Relaxed structures from a DFT study of a free-standing (112) film of 6 cation layers cut from anatase (I41/amd) TiO2; with 3 H2O taken up on each face per 29 Å² cell

They can include metastable forms, forms that only their symmetry keeps from distorting, and reference structures, such as a clean host or a free molecule. Many lattices were held, and may come from another functional. Learned potentials proposed many of the starting structures, and made any amorphous part.

A film (12 H, 30 O and 12 Ti atoms), relaxed in r2SCAN+rVV10:
54
Lattice="5.3382 0 0 0 5.4615 0 0 0 32.4" pbc="T T F"
H 1.849 3.53 6.979
O 0.995 3.937 7.159
H 1.204 4.638 7.809
H 0.262 2.915 8.252
H 3.906 0.523 8.66
O 5.288 2.328 8.996
O 4.088 5.119 9.046
H 4.348 2.551 9.216
H 5.049 5.164 9.293
O 1.385 0.012 9.431
O 2.682 2.743 9.471
Ti 1.443 1.645 10.383
Ti 2.571 4.359 10.418
O 2.629 0.735 11.445
O 1.352 3.468 11.43
O 5.286 1.442 11.665
O 4.051 4.171 11.683
Ti 4.042 0.403 12.702
Ti 5.302 3.124 12.718
O 3.997 2.13 13.676
O 0.014 4.863 13.673
O 2.696 0.066 14.086
O 1.317 2.798 14.078
Ti 2.646 1.792 15.044
Ti 1.361 4.53 15.034
O 1.337 0.792 16.012
O 2.667 3.521 16.013
O 4.008 1.493 16.387
O 0 4.222 16.387
Ti 5.314 0.484 17.366
Ti 4.029 3.222 17.356
O 0.02 2.217 18.321
O 3.979 4.948 18.314
O 1.323 0.151 18.726
O 2.678 2.884 18.724
Ti 1.373 1.89 19.681
Ti 2.633 4.611 19.698
O 2.623 0.843 20.717
O 1.388 3.572 20.734
O 5.323 1.545 20.969
O 4.045 4.279 20.955
Ti 4.104 0.655 21.981
Ti 5.231 3.369 22.016
O 3.993 2.271 22.928
O 5.29 5.002 22.968
H 1.626 5.311 23.109
H 2.326 2.463 23.183
O 1.387 2.686 23.402
O 2.587 5.357 23.357
H 2.771 4.491 23.743
H 1.075 2.099 24.147
H 0.133 0.376 24.59
O 0.343 1.077 25.241
H 4.828 1.485 25.421

A film (12 H, 30 O and 12 Ti atoms), relaxed in r2SCAN+rVV10:
54
Lattice="5.3382 0 0 0 5.4615 0 0 0 32.4" pbc="T T F"
H 1.854 3.533 6.988
O 1 3.942 7.164
H 1.207 4.644 7.813
H 0.263 2.922 8.253
H 3.907 0.53 8.657
O 5.288 2.334 8.997
O 4.09 5.126 9.043
H 4.349 2.558 9.217
H 5.051 5.171 9.29
O 1.387 0.022 9.428
O 2.685 2.751 9.471
Ti 1.444 1.655 10.38
Ti 2.571 4.369 10.417
O 2.63 0.743 11.442
O 1.349 3.478 11.426
O 5.288 1.448 11.663
O 4.05 4.177 11.681
Ti 4.043 0.409 12.698
Ti 5.302 3.13 12.714
O 3.997 2.135 13.673
O 0.014 4.868 13.67
O 2.696 0.07 14.08
O 1.318 2.801 14.072
Ti 2.646 1.796 15.039
Ti 1.362 4.533 15.028
O 1.337 0.795 16.007
O 2.667 3.524 16.007
O 4.008 1.494 16.381
O 0.001 4.223 16.382
Ti 4.03 3.223 17.349
Ti 5.314 0.485 17.36
O 0.019 2.217 18.317
O 3.98 4.949 18.308
O 1.324 0.151 18.72
O 2.678 2.885 18.716
Ti 1.374 1.89 19.674
Ti 2.634 4.611 19.69
O 2.627 0.843 20.707
O 1.389 3.571 20.727
O 4.046 4.276 20.947
O 5.326 1.543 20.963
Ti 4.105 0.652 21.973
Ti 5.232 3.365 22.009
O 3.992 2.268 22.92
O 5.29 4.998 22.961
H 1.624 5.308 23.097
H 2.326 2.459 23.176
O 2.586 5.353 23.343
O 1.387 2.683 23.396
H 2.769 4.487 23.73
H 1.074 2.095 24.139
H 0.13 0.372 24.582
O 0.339 1.074 25.232
H 4.823 1.481 25.412
